Relaxed point defects in Mg3Ta2O8 (C2/c)

Each is one defect in a periodic cell, named by the atoms that it adds and removes. Nearby atoms may have rearranged, and its site needn't be the most stable one. Unless it was free, the lattice is the bulk crystal's, which may come from another functional.

Mg in place of one O atom (Mg25O63Ta16, charge -1, atomic moments summing to 0.8 μB), loosely relaxed in r2SCAN:
104
Lattice="-4.7634 0 -8.6043 8.8938 -8.4046 0.0708 -8.8938 -8.4046 -0.0708" pbc="T T T"
Mg -10.596 -8.146 -8.635
Mg -6.139 -12.366 -8.528
O -9.014 -7.259 -7.907
O -0.201 -7.238 -7.949
O -4.927 -2.909 -7.9
O -4.559 -11.503 -7.823
O -4.812 -15.877 -7.729
O -0.433 -11.794 -7.697
O -9.211 -11.744 -7.75
O -4.785 -7.601 -7.649
Mg -3.8 -4.367 -7.598
Ta -4.566 -9.61 -7.481
O -11.561 -9.45 -7.476
Ta -8.95 -5.4 -7.545
Ta -0.1 -5.405 -7.517
Ta -4.594 -1.081 -7.526
O -7.112 -13.655 -7.41
O -2.667 -9.444 -7.387
O -2.184 -5.333 -7.359
O -7.059 -5.234 -7.436
O -2.236 -13.816 -7.346
O -6.723 -9.644 -7.33
O 2.188 -9.359 -7.339
Mg -10.199 -10.556 -6.53
Mg -1.352 -10.562 -6.483
Mg -5.792 -6.431 -6.485
Mg 3.075 -6.393 -6.356
O -4.375 -5.129 -5.809
O -4.488 -13.606 -5.562
O -8.929 -9.422 -5.573
O -0.427 -13.785 -5.538
O -4.928 -9.662 -5.518
O 4.016 -9.551 -5.522
O -0.099 -9.385 -5.539
O -0.459 -5.432 -5.544
Ta -2.606 -13.798 -5.421
Ta -7.047 -9.715 -5.385
Ta 1.795 -9.526 -5.417
Ta -2.467 -5.507 -5.333
O -2.294 -3.363 -5.264
O -2.242 -11.768 -5.201
O 1.915 -11.437 -5.159
O -6.719 -7.611 -5.25
O 2.135 -7.554 -5.134
O -2.564 -15.653 -5.021
O -7.051 -11.548 -4.987
O -2.583 -7.341 -5.011
Mg -5.375 -3.902 -4.536
Mg -9.845 -8.132 -4.43
Mg 0.711 -12.777 -4.298
Mg -5.447 -12.424 -4.289
Mg -3.839 -8.761 -4.195
Mg 5.043 -8.607 -4.158
Mg -0.972 -8.204 -4.22
Mg 0.552 -4.875 -3.926
O -6.58 -5.349 -3.769
O -2.208 -1.12 -3.59
O -2.215 -9.586 -3.507
O -2.535 -13.463 -3.411
O 1.93 -9.386 -3.436
O -6.945 -9.268 -3.406
O -2.502 -5.086 -3.445
Ta -6.606 -7.202 -3.304
Ta -2.192 -2.974 -3.294
Ta -2.135 -11.461 -3.211
O -8.729 -7.164 -3.155
O 0.112 -6.935 -3.189
O 2.33 -5.314 -3.248
O -4.309 -11.373 -3.06
O -4.725 -7.419 -3.072
O -4.298 -3.05 -3.144
O -0.256 -11.615 -3.026
Ta 2.171 -7.401 -2.958
O -0.332 -3.312 -2.993
O 4.131 -7.529 -2.823
Mg -3.353 -6.314 -2.153
Mg 1.031 -10.389 -2.055
Mg 5.406 -6.247 -2.108
Mg 1.013 -2.107 -2.107
O -2.522 -11.553 -1.262
O 2.365 -11.631 -1.278
O -1.931 -7.288 -1.297
O 6.823 -7.338 -1.252
O -6.94 -7.185 -1.338
O -2.531 -3.073 -1.348
Mg 2.273 -5.21 -1.246
Ta -0.182 -15.568 -1.139
Ta 4.251 -11.466 -1.096
Ta -4.594 -11.306 -1.106
Ta 0.148 -7.277 -1.123
O 2.396 -3.183 -1.146
O -4.313 -5.085 -0.951
O 4.358 -5.061 -0.906
O 0.108 -0.79 -0.947
O -0.134 -13.714 -0.766
O -4.493 -9.467 -0.775
O -0.084 -9.351 -0.838
O 4.33 -9.625 -0.696
O 0.261 -5.28 -0.584
Mg -1.375 -4.155 -0.246
Mg 5.846 -8.582 -0.091
Mg -2.834 -8.529 -0.096
Mg 2.967 -8.222 -0.121
Mg 1.444 -12.835 -0.031

Mg in place of one O atom (Mg25O63Ta16, charge -3, atomic moments summing to 0.8 μB), loosely relaxed in r2SCAN:
104
Lattice="-4.7634 0 -8.6043 8.8938 -8.4046 0.0708 -8.8938 -8.4046 -0.0708" pbc="T T T"
Mg -6.23 -12.438 -8.485
O -0.253 -7.294 -7.951
O -4.965 -2.879 -7.957
O -9.035 -7.281 -7.886
O -4.641 -11.534 -7.788
O -4.82 -15.862 -7.723
O -0.429 -11.81 -7.707
O -9.198 -11.718 -7.747
O -4.79 -7.624 -7.653
Ta -8.96 -5.416 -7.566
O -2.264 -5.135 -7.589
Ta -4.59 -9.635 -7.493
O -11.567 -9.442 -7.489
O -7.07 -5.246 -7.458
Mg -3.966 -4.395 -7.526
Ta -4.6 -1.065 -7.534
O -7.135 -13.716 -7.388
O -2.685 -9.507 -7.401
Ta -0.247 -5.472 -7.395
O -2.249 -13.809 -7.337
O -6.735 -9.621 -7.314
O 2.184 -9.337 -7.328
Mg -1.344 -10.586 -6.486
Mg -5.787 -6.443 -6.491
Mg -1.32 -2.166 -6.462
Mg 3.026 -6.379 -6.344
O -4.437 -5.167 -5.824
O -0.414 -13.77 -5.552
O -8.923 -9.448 -5.556
O -4.477 -13.64 -5.524
O -4.921 -9.623 -5.519
O 4.027 -9.545 -5.531
O -0.072 -9.43 -5.546
Ta -2.292 -5.533 -5.55
Ta -2.59 -13.816 -5.399
Ta -7.034 -9.688 -5.366
Ta 1.827 -9.531 -5.393
O -0.289 -5.173 -5.417
O -2.347 -3.372 -5.318
O -2.245 -11.778 -5.209
O 1.964 -11.446 -5.16
O -6.732 -7.594 -5.241
O 2.16 -7.575 -5.099
O -2.534 -7.344 -5.076
O -2.534 -15.673 -5.013
O -6.983 -11.504 -4.893
Mg -5.34 -3.983 -4.551
Mg -9.87 -8.214 -4.371
Mg 0.716 -12.751 -4.32
Mg -3.794 -8.684 -4.256
Mg -0.96 -8.21 -4.279
Mg -5.408 -12.451 -4.235
Mg 5.044 -8.619 -4.144
Mg 0.65 -4.669 -3.862
O -6.619 -5.335 -3.73
O -2.252 -1.184 -3.63
O -2.208 -9.573 -3.54
O -2.379 -5.072 -3.46
O -2.498 -13.478 -3.401
O 1.954 -9.396 -3.414
O -6.943 -9.227 -3.392
Ta -6.599 -7.185 -3.287
Ta -2.207 -3.084 -3.333
Ta -2.147 -11.444 -3.211
O 0.127 -7.063 -3.162
O 2.342 -5.313 -3.182
O -0.25 -11.6 -3.058
O -4.253 -11.389 -3.07
O -4.714 -7.39 -3.095
O -8.741 -7.18 -3.147
O -4.339 -3.083 -3.145
Ta 2.179 -7.388 -2.915
O -0.324 -3.207 -2.948
O 4.149 -7.517 -2.82
Mg -7.868 -10.459 -2.162
Mg -3.291 -6.278 -2.235
Mg 1.027 -10.411 -2.064
Mg 5.402 -6.226 -2.065
O -2.571 -3.086 -1.365
O -2.474 -11.519 -1.267
O 6.819 -7.357 -1.256
O -1.947 -7.285 -1.284
O -6.934 -7.182 -1.331
O 2.341 -11.641 -1.243
O 2.421 -3.125 -1.228
Ta -0.197 -15.553 -1.136
Ta 4.244 -11.482 -1.114
Ta -4.578 -11.357 -1.076
Ta 0.153 -7.279 -1.117
Mg 2.275 -5.179 -1.13
O -4.314 -5.115 -0.97
O 4.362 -5.027 -0.943
O 0.115 -0.76 -0.944
O -0.138 -13.701 -0.785
O -4.474 -9.478 -0.794
O -0.083 -9.374 -0.844
O 4.327 -9.645 -0.707
O 0.192 -5.286 -0.596
Mg -1.41 -4.156 -0.295
Mg 5.818 -8.567 -0.071
Mg -2.852 -8.539 -0.113
Mg 2.95 -8.261 -0.122
Mg -5.814 -8.188 -0.065
Mg 1.404 -12.819 0.008

Mg in place of one Ta atom (Mg25O64Ta15, charge -3), loosely relaxed in r2SCAN:
104
Lattice="-4.7634 0 -8.6043 8.8938 -8.4046 0.0708 -8.8938 -8.4046 -0.0708" pbc="T T T"
Mg -6.185 -12.329 -8.554
Mg -10.652 -8.152 -8.571
Mg -3.348 -12.804 -8.538
Mg 1.162 -8.604 -8.49
Mg -6.128 -3.933 -8.478
O -0.177 -7.214 -7.967
O -4.605 -11.382 -7.93
O -9.038 -7.294 -7.874
O -4.511 -3.049 -7.886
O -4.877 -15.933 -7.657
O -9.26 -11.724 -7.747
O -4.974 -7.558 -7.71
O -0.462 -11.833 -7.64
Ta -4.493 -9.491 -7.549
O -2.637 -9.361 -7.461
Ta -9.007 -5.434 -7.519
Ta -0.108 -5.384 -7.488
O -7.115 -13.594 -7.36
O -6.739 -9.611 -7.381
O -2.226 -5.289 -7.359
Ta -4.567 -1.243 -7.443
O -2.237 -13.867 -7.321
O 2.265 -9.656 -7.304
O -11.556 -9.351 -7.34
O -7.139 -5.184 -7.312
Mg -1.33 -10.49 -6.519
Mg -5.811 -6.356 -6.471
Mg -1.358 -2.155 -6.449
Mg 3.087 -6.309 -6.27
O -4.419 -13.479 -5.676
O -4.894 -9.533 -5.601
O -8.961 -9.376 -5.574
O -0.024 -9.38 -5.598
O -4.49 -5.185 -5.594
O -0.471 -13.855 -5.487
Ta -7.063 -9.585 -5.459
O -0.453 -5.405 -5.546
Ta -2.586 -13.816 -5.355
O 4.034 -9.695 -5.415
Ta -2.605 -5.371 -5.45
Ta 1.868 -9.539 -5.254
O -2.203 -11.751 -5.222
O 2.232 -7.649 -5.246
O -6.754 -7.535 -5.234
O -2.253 -3.353 -5.193
O 1.888 -11.495 -5.051
O -7.011 -11.422 -5.1
O -2.579 -7.235 -5.067
O -2.676 -15.648 -4.849
Mg -5.417 -12.345 -4.366
Mg -0.949 -8.123 -4.419
Mg -5.42 -3.918 -4.408
Mg 0.658 -12.809 -4.275
Mg -3.812 -8.62 -4.275
Mg -9.943 -8.198 -4.325
Mg 0.717 -4.535 -4.211
Mg 4.911 -8.713 -3.93
O 2.339 -5.303 -3.655
O -2.201 -9.527 -3.636
O -6.672 -5.345 -3.621
O -2.261 -1.189 -3.509
O -2.569 -13.414 -3.382
O -6.928 -9.255 -3.433
O -2.519 -5.059 -3.434
O 1.908 -9.346 -3.34
Ta -2.178 -11.381 -3.241
Ta -6.66 -7.21 -3.244
Mg 2.212 -7.174 -3.21
Ta -2.141 -3.056 -3.193
O -4.296 -11.327 -3.098
O -4.761 -7.401 -3.07
O -8.77 -7.251 -3.071
O 0.03 -7.158 -3.09
O -4.318 -3.04 -3.054
O -0.305 -11.643 -3.009
O -0.261 -3.219 -3.04
O 4.097 -7.634 -2.544
Mg -7.846 -10.461 -2.171
Mg -3.405 -6.266 -2.185
Mg 1.009 -10.492 -2.095
Mg 5.405 -6.296 -2.106
O -2.512 -11.389 -1.279
O -2.14 -7.431 -1.299
O -6.949 -7.196 -1.285
O 2.38 -3.252 -1.272
O -2.495 -3.141 -1.259
O 2.374 -11.63 -1.207
O 6.83 -7.376 -1.166
Ta -0.194 -7.18 -1.207
Ta -4.647 -11.394 -1.14
O 1.781 -6.91 -1.091
Ta -0.189 -15.603 -1.008
Ta 4.269 -11.487 -1.038
O 0.107 -9.21 -0.946
O -4.343 -5.113 -0.913
O 4.551 -5.008 -0.877
O 0.155 -0.832 -0.862
O -0.137 -13.726 -0.682
O -4.645 -9.533 -0.748
O -0.295 -5.317 -0.748
O 4.433 -9.668 -0.589
Mg 3.265 -8.062 -0.646
Mg 1.617 -4.926 -0.461
Mg -3.019 -8.64 -0.086

Mg in place of one Ta atom (Mg25O64Ta15, charge -2, atomic moments summing to 0.8 μB), loosely relaxed in r2SCAN:
104
Lattice="-4.7634 0 -8.6043 8.8938 -8.4046 0.0708 -8.8938 -8.4046 -0.0708" pbc="T T T"
Mg -3.342 -12.815 -8.561
Mg -6.185 -12.321 -8.568
Mg -10.664 -8.15 -8.577
Mg 1.155 -8.615 -8.531
Mg -6.151 -3.937 -8.47
O -0.16 -7.219 -7.96
O -4.594 -11.389 -7.94
O -9.048 -7.298 -7.876
O -4.534 -3.046 -7.875
O -9.277 -11.731 -7.756
O -4.819 -15.944 -7.691
O -4.969 -7.566 -7.705
O -0.473 -11.832 -7.638
Ta -4.486 -9.501 -7.549
O -2.628 -9.348 -7.464
Ta -9.02 -5.437 -7.518
Ta -0.107 -5.393 -7.491
Ta -4.558 -1.231 -7.45
O -7.112 -13.581 -7.361
O -6.738 -9.631 -7.38
O -2.254 -13.869 -7.315
O 2.268 -9.571 -7.28
O -11.552 -9.363 -7.34
O -2.215 -5.298 -7.34
O -7.154 -5.181 -7.289
Mg -5.759 -14.74 -6.47
Mg -1.316 -10.474 -6.511
Mg -5.814 -6.357 -6.472
Mg -1.361 -2.166 -6.447
O -4.453 -13.514 -5.646
O -4.888 -9.572 -5.6
O -8.952 -9.399 -5.575
O 0.002 -9.347 -5.589
O -4.492 -5.182 -5.597
O -0.486 -13.852 -5.484
Ta -7.059 -9.596 -5.461
O -0.449 -5.424 -5.543
Ta -2.589 -13.821 -5.351
O 4.026 -9.632 -5.413
Ta -2.612 -5.377 -5.433
O -6.747 -7.564 -5.253
O -2.217 -11.747 -5.227
Ta 1.893 -9.504 -5.247
O 2.26 -7.52 -5.182
O -2.247 -3.359 -5.183
O -7.016 -11.457 -5.063
O -2.58 -7.239 -5.061
O 1.889 -11.439 -5.04
O -2.672 -15.649 -4.848
Mg -5.367 -12.28 -4.425
Mg -0.944 -8.105 -4.403
Mg -5.422 -3.918 -4.409
Mg 0.655 -12.799 -4.291
Mg -3.809 -8.63 -4.282
Mg -9.938 -8.205 -4.343
Mg 0.655 -4.508 -4.232
Mg 4.923 -8.686 -3.917
O -6.676 -5.35 -3.666
O -2.191 -9.525 -3.638
O 2.344 -5.33 -3.628
O -2.257 -1.187 -3.509
O -2.572 -13.412 -3.384
O -6.921 -9.264 -3.44
O -2.514 -5.063 -3.424
O 1.911 -9.32 -3.334
Ta -6.649 -7.214 -3.265
Ta -2.172 -11.377 -3.249
Ta -2.154 -3.051 -3.183
O -4.295 -11.329 -3.105
O -4.757 -7.402 -3.085
O -8.762 -7.255 -3.096
Mg 2.203 -7.259 -3.118
O 0.045 -7.138 -3.073
O -4.317 -3.043 -3.058
O -0.302 -11.641 -3.014
O -0.266 -3.233 -3.024
O 4.101 -7.621 -2.516
Mg -7.841 -10.47 -2.179
Mg -3.412 -6.27 -2.182
Mg 1.012 -10.49 -2.101
Mg 5.431 -6.301 -2.091
O -2.528 -11.387 -1.285
O -2.149 -7.447 -1.295
O -6.94 -7.191 -1.309
O 2.372 -3.336 -1.35
O 2.371 -11.638 -1.228
O 6.846 -7.39 -1.176
Ta -0.219 -7.184 -1.185
O -2.502 -3.125 -1.249
Ta -4.647 -11.407 -1.144
O 1.786 -6.87 -1.093
Ta -0.173 -15.609 -1.047
Ta 4.263 -11.487 -1.037
O 0.122 -9.205 -0.946
O -4.344 -5.114 -0.91
O 4.557 -5.017 -0.88
O 0.166 -0.842 -0.868
O -4.674 -9.55 -0.754
O -0.146 -13.737 -0.681
O -0.32 -5.325 -0.721
O 4.411 -9.668 -0.588
Mg 3.245 -8.059 -0.587
Mg 1.573 -4.91 -0.383
Mg -3.04 -8.661 -0.08

Ta in place of one O atom (Mg24O63Ta17, charge +1), loosely relaxed in r2SCAN:
104
Lattice="-4.7634 0 -8.6043 8.8938 -8.4046 0.0708 -8.8938 -8.4046 -0.0708" pbc="T T T"
Mg -7.687 -8.517 -8.516
Mg -1.799 -8.194 -8.459
Mg -6.171 -12.491 -8.41
O -9.248 -7.261 -8.091
O -4.452 -2.982 -8.101
O -4.636 -11.422 -7.885
O -11.434 -9.296 -7.844
O -9.317 -11.807 -7.702
O -0.451 -11.81 -7.673
O -4.894 -7.555 -7.679
O -0.228 -7.298 -7.738
Ta -11.928 -7.325 -7.628
Ta -8.964 -5.395 -7.605
O -7.083 -5.244 -7.484
Ta -4.664 -1.089 -7.534
O -2.298 -13.753 -7.397
Ta -4.599 -9.572 -7.438
Ta -0.142 -5.455 -7.378
O -6.685 -9.578 -7.261
O 2.216 -9.377 -7.304
O -2.269 -5.409 -7.279
O -7.165 -13.666 -7.224
O -2.716 -9.395 -7.212
Mg -10.254 -10.468 -6.618
Mg -5.66 -14.767 -6.496
Mg -1.318 -10.55 -6.452
Mg -5.751 -6.302 -6.462
O -0.437 -13.869 -5.62
O -8.907 -9.334 -5.649
O -0.056 -9.342 -5.556
O -4.499 -5.089 -5.582
O 3.941 -9.877 -5.504
O -4.942 -9.606 -5.456
O -2.502 -15.727 -5.428
Ta -2.716 -13.724 -5.415
O -4.568 -13.427 -5.443
O -0.52 -5.452 -5.439
Ta -7.051 -9.63 -5.305
Ta 1.817 -9.571 -5.344
Ta -2.63 -5.346 -5.333
O -2.178 -11.786 -5.205
O 2.272 -7.561 -5.155
O -6.66 -7.504 -5.173
O -2.255 -3.28 -5.23
O 1.771 -11.456 -5.111
O -7.096 -11.467 -4.952
O -2.701 -7.191 -4.794
Mg 5.027 -8.587 -4.459
Mg -9.856 -8.057 -4.506
Mg -5.396 -3.701 -4.521
Mg 0.621 -12.846 -4.319
Mg -1.031 -8.144 -4.329
Mg -5.54 -12.348 -4.184
Mg -3.854 -8.707 -4.097
Mg 0.539 -4.476 -4.128
O -2.261 -1.005 -3.669
O -6.613 -5.259 -3.633
O -2.435 -13.597 -3.462
O -2.189 -9.617 -3.527
O 1.934 -9.276 -3.382
O 2.142 -5.361 -3.434
O -2.514 -4.923 -3.382
O -7.017 -9.214 -3.337
Ta -6.727 -7.087 -3.276
Ta -2.124 -11.483 -3.206
Ta 2.3 -7.225 -3.171
Ta -2.211 -2.864 -3.248
O -4.211 -11.513 -3.063
O 4.198 -7.398 -3.088
O -8.758 -7.116 -3.142
O -4.318 -2.915 -3.092
O -0.245 -11.698 -2.983
O 0.134 -7.263 -3.04
O -0.351 -3.155 -2.977
O -4.855 -7.54 -2.775
Mg -3.446 -14.65 -2.167
Mg -3.407 -6.22 -2.228
Mg 0.995 -10.429 -2.117
Mg 0.964 -2.081 -1.998
O -2.424 -11.755 -1.273
O 2.354 -11.568 -1.276
O -2.083 -7.341 -1.261
O 2.485 -3.161 -1.319
O -2.54 -2.948 -1.272
O 1.956 -7.294 -1.234
O -7.004 -7.203 -1.199
Ta -0.257 -15.708 -1.097
Ta -4.524 -11.549 -1.09
Ta 4.247 -11.397 -1.085
O 6.739 -7.279 -1.074
Ta -0.188 -7.221 -1.103
O -4.35 -5.018 -0.993
O -0.189 -0.838 -0.995
Mg -5.45 -8.364 -0.918
O -4.149 -9.713 -0.812
O 0.089 -9.251 -0.846
O 4.493 -5.157 -0.799
O -0.05 -5.366 -0.75
O 4.229 -9.56 -0.596
O -0.043 -14.003 -0.162
Mg 1.534 -4.419 -0.069
Mg -1.307 -3.954 -0.092
Mg 1.411 -12.693 -0.036
Mg 5.788 -8.589 0.013

Ta in place of one O atom (Mg24O63Ta17, charge +3), loosely relaxed in r2SCAN:
104
Lattice="-4.7634 0 -8.6043 8.8938 -8.4046 0.0708 -8.8938 -8.4046 -0.0708" pbc="T T T"
Mg -3.576 -12.75 -8.49
Mg -7.685 -8.523 -8.474
Mg -1.778 -8.227 -8.53
O -4.608 -14.456 -8.381
O -9.233 -7.267 -8.038
O -4.533 -3.114 -8.016
Mg -6.822 -11.725 -7.831
O -4.812 -11.445 -7.783
O -0.18 -7.325 -7.846
O -0.452 -11.83 -7.681
O -9.063 -11.749 -7.705
O -5.028 -7.604 -7.709
Ta -11.917 -7.38 -7.675
Ta -8.978 -5.388 -7.602
Ta -4.573 -9.583 -7.471
O -11.584 -9.3 -7.481
Ta -4.711 -1.289 -7.507
O -2.311 -13.816 -7.369
Ta -0.12 -5.498 -7.431
O -7.106 -5.256 -7.447
O -7.162 -13.616 -7.269
O -6.736 -9.725 -7.31
O -2.704 -9.418 -7.259
O 2.257 -9.312 -7.302
O -2.212 -5.315 -7.317
Mg -5.687 -14.727 -6.599
Mg -10.175 -10.516 -6.599
Mg -1.298 -10.542 -6.469
Mg -5.746 -6.296 -6.465
O -0.444 -13.834 -5.577
O -8.886 -9.349 -5.622
O -0.059 -9.299 -5.57
O -4.475 -5.087 -5.611
O -2.561 -15.669 -5.453
O -4.422 -13.559 -5.526
O 3.96 -9.916 -5.473
O -4.952 -9.527 -5.504
O -0.494 -5.481 -5.487
Ta -2.597 -5.303 -5.368
Ta -2.552 -13.652 -5.283
Ta -7.032 -9.641 -5.295
Ta 1.795 -9.509 -5.313
O -2.177 -11.729 -5.173
O 1.794 -11.4 -5.159
O -6.722 -7.498 -5.223
O 2.377 -7.549 -5.153
O -2.26 -3.264 -5.243
O -7.013 -11.517 -5.104
O -2.681 -7.154 -4.839
Mg -5.289 -3.548 -4.698
Mg -9.897 -8.08 -4.531
Mg 4.994 -8.555 -4.41
Mg 0.66 -12.763 -4.347
Mg -5.446 -12.419 -4.313
Mg -1.033 -8.097 -4.346
Mg -3.839 -8.64 -4.169
Mg 0.565 -4.479 -4.195
O -2.293 -0.997 -3.662
O -6.664 -5.255 -3.648
O -2.207 -9.556 -3.502
O 2.177 -5.328 -3.46
O -2.391 -13.569 -3.376
O -6.95 -9.257 -3.379
O 1.952 -9.257 -3.372
Ta -6.757 -7.069 -3.352
O -2.431 -4.898 -3.414
Ta -2.193 -2.855 -3.229
O -4.231 -11.533 -3.067
Ta -2.11 -11.391 -3.097
O 0.153 -7.257 -3.06
O -8.771 -7.198 -3.119
Ta 2.323 -7.183 -3.146
O -0.317 -3.128 -3.058
O -4.343 -2.977 -3.09
O -0.237 -11.647 -3.017
O 4.209 -7.376 -3.006
O -4.841 -7.435 -2.897
Mg -3.351 -6.176 -2.322
Mg -3.402 -14.651 -2.081
Mg 1.044 -10.463 -2.111
Mg 1.012 -2.091 -2.084
O -2.13 -7.389 -1.31
O -2.547 -2.942 -1.28
O 2.27 -11.683 -1.164
O -2.429 -11.575 -1.217
O -6.982 -7.343 -1.237
O 1.934 -7.239 -1.22
O 2.424 -3.135 -1.205
Ta -0.2 -15.89 -1.084
Ta -4.577 -11.503 -1.124
Ta 4.162 -11.471 -1.116
Mg -5.23 -8.092 -1.083
Ta -0.235 -7.262 -1.143
O 6.808 -7.34 -1.067
O -4.308 -5.068 -0.994
O -0.201 -1.005 -0.975
O 0.13 -9.273 -0.867
O -4.267 -9.659 -0.78
O -0.119 -5.408 -0.787
O 4.472 -5.098 -0.822
O 4.191 -9.629 -0.65
Mg 5.799 -8.702 -0.084
Mg 1.487 -4.519 -0.128
Mg -1.387 -4.041 -0.128

Ta in place of one O atom (Mg24O63Ta17, charge +5), loosely relaxed in r2SCAN:
104
Lattice="-4.7634 0 -8.6043 8.8938 -8.4046 0.0708 -8.8938 -8.4046 -0.0708" pbc="T T T"
Mg -1.777 -8.201 -8.578
Mg -3.635 -12.697 -8.467
Mg -7.933 -8.451 -8.504
O -4.462 -14.601 -8.206
O -9.513 -7.221 -7.955
O -4.494 -3.166 -8.023
Mg -6.875 -11.659 -7.778
O -4.883 -11.409 -7.764
O -0.17 -7.358 -7.814
O -9.029 -11.768 -7.681
O -0.391 -11.739 -7.66
O -4.964 -7.569 -7.744
Ta -11.55 -7.296 -7.711
Ta -9.004 -5.299 -7.599
Ta -4.573 -9.548 -7.508
O -11.454 -9.333 -7.451
O -7.131 -5.304 -7.491
O -2.282 -13.67 -7.39
Ta -0.122 -5.531 -7.402
Ta -4.479 -1.384 -7.442
O -7.164 -13.591 -7.279
O -6.82 -9.59 -7.317
O -2.699 -9.427 -7.305
O 2.438 -9.259 -7.316
O -2.196 -5.283 -7.343
Mg -10.119 -10.548 -6.56
Mg -5.719 -14.595 -6.503
Mg -5.777 -6.334 -6.512
Mg -1.289 -10.479 -6.433
O -2.53 -15.603 -5.67
O -0.447 -13.752 -5.577
O 0.035 -9.281 -5.585
O -4.525 -5.131 -5.645
O -4.409 -13.485 -5.508
O 4.083 -9.797 -5.477
O -4.98 -9.464 -5.542
O -8.932 -9.326 -5.505
O -0.505 -5.555 -5.468
Ta 1.905 -9.445 -5.388
Ta -2.652 -5.318 -5.418
Ta -2.545 -13.59 -5.256
Ta -7.055 -9.579 -5.33
O -2.175 -11.678 -5.152
O -7.009 -11.464 -5.176
O 1.87 -11.346 -5.186
O 2.331 -7.465 -5.162
O -6.801 -7.447 -5.207
O -2.235 -3.307 -5.243
O -2.648 -7.176 -4.993
Mg -5.382 -3.746 -4.575
Mg -0.953 -7.988 -4.461
Mg 0.641 -12.637 -4.389
Mg -10.091 -8.144 -4.433
Mg -5.419 -12.3 -4.324
Mg -3.787 -8.59 -4.289
Mg 0.623 -4.475 -4.314
O -6.688 -5.155 -3.629
O -2.177 -9.477 -3.52
Mg 4.506 -9.25 -3.548
O 2.225 -5.251 -3.482
O -2.382 -1.08 -3.519
O -2.368 -13.587 -3.376
O 2.25 -9.258 -3.399
Ta -6.784 -6.971 -3.377
O -2.649 -4.948 -3.431
O -6.881 -9.292 -3.318
Ta -2.181 -2.967 -3.234
O -4.194 -11.478 -3.058
Ta -2.091 -11.29 -3.094
O 0.215 -7.345 -3.061
Ta 2.329 -7.099 -3.133
O -0.322 -3.239 -3.116
O -4.425 -2.857 -3.105
O -0.22 -11.552 -3.031
O -4.902 -7.48 -2.997
O -8.753 -7.246 -3.014
O 4.196 -7.378 -2.918
Mg 1.113 -10.378 -2.175
Mg -3.487 -6.238 -2.237
Mg 0.952 -2.205 -2.153
Mg -3.359 -14.678 -2.067
Mg -5.674 -8.882 -1.755
O -2.18 -7.371 -1.258
O -2.567 -3.048 -1.302
O -2.426 -11.54 -1.208
O -6.889 -7.393 -1.218
Ta -0.282 -7.26 -1.156
O 1.932 -7.131 -1.209
O 2.461 -3.091 -1.249
Ta -4.523 -11.573 -1.1
O 2.261 -11.626 -1.128
Ta 4.149 -11.452 -1.088
Ta -0.149 -15.967 -0.985
O 6.882 -7.359 -1.021
O -4.406 -5.042 -0.974
O 0.168 -9.254 -0.893
O -0.141 -5.397 -0.872
O -0.054 -1.052 -0.935
O 4.252 -9.572 -0.763
O 4.476 -5.142 -0.809
O -4.348 -9.694 -0.749
Mg 1.539 -4.612 -0.25
Mg -1.37 -4.064 -0.119
Mg 5.841 -8.701 -0.008
